Relaxed structures: Fm-3m NaCl(100) on F-43m ZnS(110)

4 cells of NaCl(100) on 3 of ZnS(110), with [001] along [001]; the film is strained by +2.6% and −3.3% in the plane and +0.4% along its normal. The learned potential PET-MAD placed the film on the substrate, for up to three pairs of terminations. DFT then relaxed up to 6 Å on each side of the interface, with the rest of the substrate held and the rest of the film rigid, and the same atoms of each slab alone.

The interface (28 Cl, 28 Na, 30 S and 30 Zn atoms), relaxed in r2SCAN+rVV10:
116
Lattice="0 5.3705 0 -11.3925 0 0 0 0 50.4" pbc="T T F"
S -7.597 4.121 6.632
S -3.799 4.121 6.632
S -0.002 4.121 6.632
Zn -9.497 3.067 7.197
Zn -5.699 3.067 7.197
Zn -1.902 3.067 7.197
Zn -11.391 5.366 8.572
Zn -7.593 5.366 8.572
Zn -3.796 5.366 8.572
S -9.493 1.343 8.674
S -5.695 1.343 8.674
S -1.898 1.343 8.674
S -11.391 4.047 10.531
S -7.594 4.047 10.531
S -3.796 4.047 10.531
Zn -9.493 2.696 10.58
Zn -5.695 2.696 10.58
Zn -1.898 2.696 10.58
Zn -7.595 0 12.451
Zn -3.797 0 12.451
Zn 0 0 12.451
S -9.494 1.343 12.451
S -5.696 1.343 12.451
S -1.899 1.343 12.451
Zn -9.494 2.685 14.349
Zn -5.696 2.685 14.349
Zn -1.899 2.685 14.349
S -7.595 4.028 14.349
S -3.797 4.028 14.349
S 0 4.028 14.349
Zn -7.595 0 16.248
Zn -3.797 0 16.248
Zn 0 0 16.248
S -9.494 1.343 16.248
S -5.696 1.343 16.248
S -1.899 1.343 16.248
Zn -9.494 2.685 18.147
Zn -5.696 2.685 18.147
Zn -1.899 2.685 18.147
S -7.595 4.028 18.147
S -3.797 4.028 18.147
S 0 4.028 18.147
Zn -7.593 0.007 20.021
Zn -3.797 0.007 20.021
S -9.492 1.348 20.046
S -1.897 1.347 20.045
Zn -11.391 5.37 20.047
S -5.695 1.361 20.072
S -11.391 4.022 21.949
S -7.611 4.017 21.929
S -3.776 4.014 21.927
Zn -9.532 2.65 21.992
Zn -1.855 2.645 21.994
Zn -5.694 2.713 22.005
Zn -7.601 0.378 23.394
Zn -3.787 0.371 23.395
Zn -11.386 0.11 23.723
S -9.512 1.415 23.923
S -5.692 1.438 23.95
S -1.874 1.407 23.923
Cl -11.356 4.494 26.058
Na -11.331 1.821 26.692
Na -5.632 1.801 26.902
Cl -5.629 4.479 26.919
Na -8.429 4.478 26.988
Na -2.827 4.481 26.983
Cl -8.476 1.798 27.151
Cl -2.792 1.802 27.165
Cl -11.326 1.802 29.663
Na -5.628 4.48 29.714
Na -8.464 1.796 29.812
Cl -5.634 1.795 29.805
Na -2.803 1.798 29.818
Na -11.329 4.488 29.844
Cl -8.532 4.482 29.793
Cl -2.731 4.483 29.797
Na -11.327 1.798 32.576
Cl -8.478 1.798 32.576
Na -5.63 1.798 32.576
Cl -2.782 1.798 32.576
Cl -11.327 4.483 32.576
Na -8.478 4.483 32.576
Cl -5.63 4.483 32.576
Na -2.782 4.483 32.576
Cl -11.327 1.798 35.364
Na -8.478 1.798 35.364
Cl -5.63 1.798 35.364
Na -2.782 1.798 35.364
Na -11.327 4.483 35.364
Cl -8.478 4.483 35.364
Na -5.63 4.483 35.364
Cl -2.782 4.483 35.364
Na -11.327 1.798 38.153
Cl -8.478 1.798 38.153
Na -5.63 1.798 38.153
Cl -2.782 1.798 38.153
Cl -11.327 4.483 38.153
Na -8.478 4.483 38.153
Cl -5.63 4.483 38.153
Na -2.782 4.483 38.153
Cl -11.325 1.8 40.926
Cl -5.629 1.8 40.926
Cl -8.477 4.485 40.926
Cl -2.781 4.485 40.926
Na -8.464 1.804 40.959
Na -2.768 1.804 40.959
Na -11.312 4.489 40.959
Na -5.616 4.489 40.959
Na -11.32 1.8 43.672
Na -5.624 1.8 43.672
Na -8.472 4.485 43.672
Na -2.776 4.485 43.672
Cl -8.473 1.799 43.779
Cl -2.776 1.799 43.779
Cl -11.321 4.484 43.779
Cl -5.624 4.484 43.779

The strained slab of Fm-3m NaCl(100) alone (28 Cl and 28 Na atoms), relaxed in r2SCAN+rVV10:
56
Lattice="0 5.3705 0 -11.3925 0 0 0 0 30.24" pbc="T T F"
Cl -8.466 1.791 6.709
Cl -2.771 1.791 6.71
Cl -11.315 4.476 6.717
Cl -5.619 4.476 6.712
Na -11.314 1.792 6.821
Na -5.619 1.792 6.823
Na -8.467 4.477 6.819
Na -2.771 4.477 6.82
Na -8.47 1.791 9.514
Na -2.774 1.791 9.514
Na -11.316 4.476 9.523
Na -5.621 4.476 9.517
Cl -11.319 1.79 9.557
Cl -5.622 1.79 9.557
Cl -8.47 4.475 9.556
Cl -2.775 4.475 9.557
Na -11.322 1.79 12.329
Cl -8.474 1.79 12.329
Na -5.626 1.79 12.329
Cl -2.778 1.79 12.329
Cl -11.322 4.476 12.329
Na -8.474 4.476 12.329
Cl -5.626 4.476 12.329
Na -2.778 4.476 12.329
Cl -11.322 1.79 15.117
Na -8.474 1.79 15.117
Cl -5.626 1.79 15.117
Na -2.778 1.79 15.117
Na -11.322 4.476 15.117
Cl -8.474 4.476 15.117
Na -5.626 4.476 15.117
Cl -2.778 4.476 15.117
Na -11.322 1.79 17.905
Cl -8.474 1.79 17.905
Na -5.626 1.79 17.905
Cl -2.778 1.79 17.905
Cl -11.322 4.476 17.905
Na -8.474 4.476 17.905
Cl -5.626 4.476 17.905
Na -2.778 4.476 17.905
Cl -11.321 1.793 20.678
Na -8.46 1.796 20.711
Cl -5.624 1.793 20.678
Na -2.764 1.796 20.711
Na -11.308 4.482 20.711
Cl -8.472 4.478 20.678
Na -5.612 4.482 20.711
Cl -2.776 4.478 20.678
Na -11.316 1.792 23.424
Na -5.619 1.792 23.424
Na -8.467 4.478 23.424
Na -2.771 4.478 23.424
Cl -8.468 1.791 23.531
Cl -2.772 1.791 23.531
Cl -11.316 4.477 23.531
Cl -5.62 4.477 23.531
